Relaxed crystal structures

SrGeO3 (C2/c), relaxed in r2SCANh:
{"group": "C2/c", "cell": {"a": 12.536, "b": 7.259, "c": 11.245, "beta": 111.32}, "sites": [["Sr", "4c", 0.25, 0.25, 0], ["Sr", "8f", 0.0859, 0.2434, 0.4993], ["Ge", "4e", 0, 0.843, 0.25], ["Ge", "8f", 0.1294, 0.4526, 0.2463], ["O", "4e", 0, 0.3516, 0.25], ["O", "8f", 0.0504, 0.0611, 0.8986], ["O", "8f", 0.1155, 0.3017, 0.7486], ["O", "8f", 0.1254, 0.4066, 0.0955], ["O", "8f", 0.2275, 0.4037, 0.394]]}

BaGeO3 (C2/c), relaxed in r2SCANh:
{"group": "C2/c", "cell": {"a": 13.194, "b": 7.638, "c": 11.661, "beta": 111.68}, "sites": [["Ba", "4c", 0.25, 0.25, 0], ["Ba", "8f", 0.087, 0.2401, 0.4992], ["Ge", "4e", 0, 0.8316, 0.25], ["Ge", "8f", 0.1241, 0.4578, 0.2467], ["O", "4e", 0, 0.3646, 0.25], ["O", "8f", 0.0478, 0.0692, 0.8915], ["O", "8f", 0.1088, 0.3082, 0.7484], ["O", "8f", 0.1254, 0.4091, 0.1041], ["O", "8f", 0.221, 0.4086, 0.3881]]}

CaSiO3 (C2/c), relaxed in r2SCANh:
{"group": "C2/c", "cell": {"a": 11.788, "b": 6.836, "c": 10.495, "beta": 111.26}, "sites": [["Ca", "4c", 0.25, 0.25, 0], ["Ca", "8f", 0.0869, 0.2406, 0.499], ["Si", "4e", 0, 0.8405, 0.25], ["Si", "8f", 0.128, 0.4529, 0.2447], ["O", "4e", 0, 0.3585, 0.25], ["O", "8f", 0.0498, 0.056, 0.8946], ["O", "8f", 0.1114, 0.3063, 0.7477], ["O", "8f", 0.1277, 0.4044, 0.0962], ["O", "8f", 0.2291, 0.3991, 0.3875]]}

ErBO3 (C2/c), relaxed in r2SCANh:
{"group": "C2/c", "cell": {"a": 11.186, "b": 6.469, "c": 9.458, "beta": 112.8}, "sites": [["Er", "4c", 0.25, 0.25, 0], ["Er", "8f", 0.0854, 0.2443, 0.4994], ["B", "4e", 0, 0.8252, 0.25], ["B", "8f", 0.1204, 0.4618, 0.2467], ["O", "4e", 0, 0.3641, 0.25], ["O", "8f", 0.0487, 0.0653, 0.893], ["O", "8f", 0.1089, 0.3079, 0.7481], ["O", "8f", 0.1255, 0.4079, 0.1011], ["O", "8f", 0.2234, 0.4066, 0.3892]]}
